Relaxed surfaces of Fe3V2AsO12 (Cmcm)

Miller indices refer to the conventional cell with roughly a = 5.6 Å, b = 24.6 Å, c = 6.3 Å. A slab's termination, or an adsorbate's site, needn't be the most stable one. Unless it was free, the lattice is the bulk crystal's, which may come from another functional.

A (132) slab (8 As, 24 Fe, 96 O and 16 V atoms), relaxed in r2SCAN+U:
144
Lattice="12.7443 0 0 -5.489 12.9441 0 0 0 25.9684" pbc="T T F"
O 12.037 0.6 7.009
O 1.519 4.593 7.052
O 2.993 9.338 7.899
O 5.749 10.197 8.16
O 3.507 5.967 8.339
O 8.352 8.434 8.447
V -0.106 0.466 8.47
O 5.925 4.222 8.519
V 2.221 4.797 8.459
O -1.838 12.802 8.495
O -2.531 6.35 8.647
O 0.141 10.663 8.593
O 1.243 1.503 8.668
O 7.875 2.015 8.665
As 4.494 9.217 8.698
O -4.937 11.817 8.766
O 3.065 3.399 9.007
O 5.335 7.788 8.992
Fe 7.488 10.048 8.982
Fe 5.181 5.895 9.076
Fe 3.042 1.546 9.168
Fe 1.857 10.315 9.19
Fe 9.543 1.783 9.414
V 6.523 2.883 9.392
Fe -0.819 6.221 9.421
As 8.938 7.191 9.422
V -1.214 11.473 9.356
O 11.308 1.052 9.631
O 0.944 5.472 9.622
O 9.955 3.598 9.765
O 7.679 6.108 9.792
O -0.408 8.001 9.811
O -2.445 10.337 9.794
O 2.13 12.116 9.839
O 5.251 1.776 9.853
O 3.9 10 10.106
O 7.121 3.517 10.812
O -0.663 12.098 10.814
O -3.124 7.751 10.858
O 7.716 9.857 10.947
O 1.425 9.526 11.027
O 2.935 1.25 11.127
O -1.068 5.327 11.125
O 5.218 5.593 11.063
O 9.275 0.947 11.153
O 3.403 7.578 11.249
O 1.011 3.299 11.3
V 10.445 4.092 11.3
As 0.166 8.404 11.346
O 5.823 11.844 11.309
Fe -3.025 9.574 11.431
V 2.54 12.654 11.38
Fe 4.872 0.912 11.612
Fe 7.225 5.331 11.568
Fe 11.272 0.81 11.677
Fe 0.936 5.217 11.679
Fe 3.399 9.428 11.862
V 1.649 1.991 12.108
O 11.104 2.777 12.051
As 4.027 6.298 12.115
O 0.821 7.096 12.144
V 6.505 10.537 12.082
O 9.122 4.797 12.206
O 3.156 11.396 12.246
O 6.72 0.446 12.305
O -1.082 9.099 12.277
O 0.373 0.812 12.424
O 2.823 5.122 12.402
O 7.329 7.082 12.422
O -2.938 11.268 12.43
O 4.881 2.694 12.51
O 5.273 9.367 12.562
O 6.819 4.437 13.407
O 4.464 0.049 13.544
O 2.286 2.536 13.538
O 4.763 6.723 13.547
O 7.211 11.111 13.458
O -3.475 8.683 13.567
O 10.861 0.414 13.663
O 8.936 2.408 13.723
O 0.43 4.705 13.692
O -1.473 6.709 13.825
O 2.97 9.007 13.763
V 5.587 3.267 13.887
As 8.065 7.506 13.853
O 0.988 11.028 13.918
V -2.301 11.814 13.861
Fe 8.693 4.377 14.107
Fe 6.309 0.051 14.292
Fe -1.588 8.588 14.29
Fe 4.867 8.474 14.401
Fe 7.22 12.893 14.356
Fe 2.373 4.231 14.538
V 9.553 1.151 14.589
As -0.818 5.4 14.622
O 6.269 1.961 14.66
O 8.689 6.227 14.72
V 1.647 9.713 14.669
O -1.663 10.506 14.668
O 0.416 8.478 14.843
O -3.587 12.555 14.841
O 2.817 12.858 14.815
O 10.667 4.279 14.942
O 6.874 8.211 14.905
O 4.376 3.947 15.021
O 2.472 6.053 15.111
O 0.01 1.707 15.154
O 4.971 10.288 15.156
O 8.192 3.804 15.863
O 9.962 1.689 16.129
O 6.841 12.029 16.116
O 1.793 3.468 16.174
O -0.245 5.803 16.157
O 4.414 7.697 16.176
O 2.138 10.206 16.203
O -1.596 8.332 16.346
O 0.785 12.753 16.337
As 3.155 6.614 16.547
Fe 0.167 7.584 16.548
V 0.561 2.332 16.612
V 5.569 10.921 16.576
Fe 2.549 12.021 16.554
Fe 10.235 3.489 16.778
Fe -3.694 12.258 16.8
Fe 6.911 7.91 16.892
Fe 4.604 3.757 16.986
O 6.757 6.016 16.976
O -3.717 10.406 16.961
O 4.285 1.987 17.202
As 7.599 4.588 17.27
O 1.879 7.454 17.321
O 4.217 11.79 17.304
O -1.896 12.302 17.3
O -0.793 3.141 17.375
O 6.167 9.582 17.449
V 4.942 0.394 17.499
O 1.186 1.002 17.473
O 3.74 5.371 17.521
V -2.873 9.008 17.51
O 8.585 7.838 17.63
O 6.343 3.607 17.809
O 9.099 4.467 18.07
O -2.172 9.212 18.916
O 5.544 0.26 18.959

A (010) slab (2 As, 6 Fe, 24 O and 4 V atoms), relaxed in r2SCAN+U:
36
Lattice="5.5517 0 0 0 6.2556 0 0 0 26.8417" pbc="T T F"
O 1.406 4.602 7.409
O 4.145 4.602 7.409
V 2.776 4.603 8.427
Fe 0 4.592 8.564
O 0 0.053 9.374
O 0 2.876 9.366
O 2.776 3.277 9.489
O 2.776 5.93 9.486
V 0 1.466 10.264
O 1.454 1.468 11.244
O 4.098 1.468 11.244
Fe 2.776 3.022 11.403
Fe 2.776 6.168 11.407
O 1.384 4.598 11.572
O 4.168 4.598 11.572
As 0 4.597 12.607
O 2.776 0.06 13.347
O 2.776 2.878 13.344
O 0 3.188 13.494
O 0 6.005 13.496
As 2.776 1.47 14.233
O 1.392 1.47 15.269
O 4.16 1.47 15.269
Fe 0 3.041 15.433
Fe 0 6.151 15.437
O 1.322 4.597 15.596
O 4.23 4.597 15.596
V 2.776 4.597 16.575
O 0 0.148 17.351
O 0 2.801 17.354
O 2.776 3.185 17.469
O 2.776 6.008 17.472
Fe 2.776 1.467 18.276
V 0 1.474 18.413
O 1.37 1.474 19.431
O 4.182 1.474 19.431

A (021) slab (4 As, 12 Fe, 48 O and 8 V atoms, net moment 1.4 μB), relaxed in r2SCAN+U with the first 27 atoms held:
72
Lattice="5.5517 0 0 -2.7759 13.7831 0 0 0 27.2953" pbc="T T F"
O 2.776 7.676 11.547
Fe 2.776 0.853 11.74
O 0 7.672 12.059
O -1.464 10.051 12.347
O 1.464 10.051 12.347
As 0 2.592 12.636
O 2.776 12.586 12.557
Fe 0 5.81 12.725
V 0 9.156 12.803
O 0 13.002 12.854
O 1.402 1.699 13.091
O 4.15 1.699 13.091
O 0 4.03 13.481
Fe 2.776 10.944 13.648
O 2.776 4.074 13.815
O 1.374 6.406 14.204
O 4.178 6.406 14.204
O 0 8.886 14.441
V 0 12.732 14.492
Fe 2.776 2.295 14.57
As 2.776 5.512 14.659
O 2.776 9.302 14.738
O -1.464 11.836 14.948
O 1.464 11.836 14.948
O 2.776 0.432 15.237
Fe 0 7.252 15.556
O 0 0.428 15.748
O 0 9.354 7.107
O 2.776 1.336 8.19
Fe 2.776 8.219 8.463
O 0 11.704 8.531
V 0 9.949 8.591
O 1.406 3.723 8.706
O 4.146 3.723 8.706
As 2.776 2.812 9.07
O 2.776 6.445 9.078
Fe 0 13.456 9.066
O -1.42 9.261 9.397
O 1.42 9.261 9.397
Fe 0 4.192 9.926
O 2.776 11.405 10.17
O -1.312 13.743 10.436
O 1.312 13.743 10.436
O 2.776 2.451 10.713
V 2.776 6.191 10.754
Fe 2.776 9.563 10.947
V 2.776 12.862 10.935
O 0 2.64 10.965
O 1.288 5.334 11.159
O 4.264 5.334 11.159
O 1.524 2.817 16.085
O 4.028 2.817 16.085
O 2.776 5.466 16.317
V 2.776 9.019 16.379
O 0 5.634 16.518
Fe 2.776 12.441 16.52
V 0 1.923 16.552
O -1.304 8.125 16.831
O 1.304 8.125 16.831
O 2.776 10.446 17.143
Fe 2.776 3.831 17.306
O -1.353 12.578 17.789
O 1.353 12.578 17.789
O 0 1.681 18.114
As 0 5.267 18.169
Fe 0 8.43 18.242
O 1.373 4.344 18.506
O 4.179 4.344 18.506
V 0 11.943 18.644
O 0 10.15 18.74
O 0 6.724 19.056
O 0 12.567 20.14

A (021) slab (4 As, 12 Fe, 48 O and 8 V atoms, net moment 2 μB), relaxed in r2SCAN+U with the first 27 atoms held:
72
Lattice="5.5517 0 0 -2.7759 13.7831 0 0 0 27.2953" pbc="T T F"
O 2.776 7.676 11.547
Fe 2.776 0.853 11.74
O 0 7.672 12.059
O -1.464 10.051 12.347
O 1.464 10.051 12.347
As 0 2.592 12.636
O 2.776 12.586 12.557
Fe 0 5.81 12.725
V 0 9.156 12.803
O 0 13.002 12.854
O 1.402 1.699 13.091
O 4.15 1.699 13.091
O 0 4.03 13.481
Fe 2.776 10.944 13.648
O 2.776 4.074 13.815
O 1.374 6.406 14.204
O 4.178 6.406 14.204
O 0 8.886 14.441
V 0 12.732 14.492
Fe 2.776 2.295 14.57
As 2.776 5.512 14.659
O 2.776 9.302 14.738
O -1.464 11.836 14.948
O 1.464 11.836 14.948
O 2.776 0.432 15.237
Fe 0 7.252 15.556
O 0 0.428 15.748
O 0 9.353 7.106
O 2.776 1.333 8.188
Fe 2.776 8.218 8.461
O 0 11.703 8.53
V 0 9.948 8.59
O 1.406 3.722 8.704
O 4.146 3.722 8.704
As 2.776 2.811 9.068
O 2.776 6.445 9.077
Fe 0 13.455 9.065
O -1.42 9.26 9.397
O 1.42 9.26 9.397
Fe 0 4.191 9.925
O 2.776 11.404 10.17
O -1.312 13.74 10.436
O 1.312 13.74 10.436
O 2.776 2.448 10.71
V 2.776 6.191 10.753
Fe 2.776 9.56 10.946
V 2.776 12.861 10.934
O 0 2.64 10.965
O 1.288 5.334 11.156
O 4.263 5.334 11.156
O 1.518 2.819 16.071
O 4.033 2.819 16.071
O 2.776 5.489 16.315
V 2.776 9.038 16.381
V 0 1.946 16.543
O 0 5.673 16.549
Fe 2.776 12.459 16.47
O -1.302 8.157 16.837
O 1.302 8.157 16.837
O 2.776 10.478 17.127
Fe 2.776 3.869 17.329
O -1.347 12.558 17.801
O 1.347 12.558 17.801
O 0 1.717 18.107
As 0 5.296 18.207
Fe 0 8.457 18.237
O 1.381 4.409 18.544
O 4.171 4.409 18.544
V 0 11.971 18.6
O 0 10.207 18.735
O 0 6.782 19.071
O 0 12.71 20.176
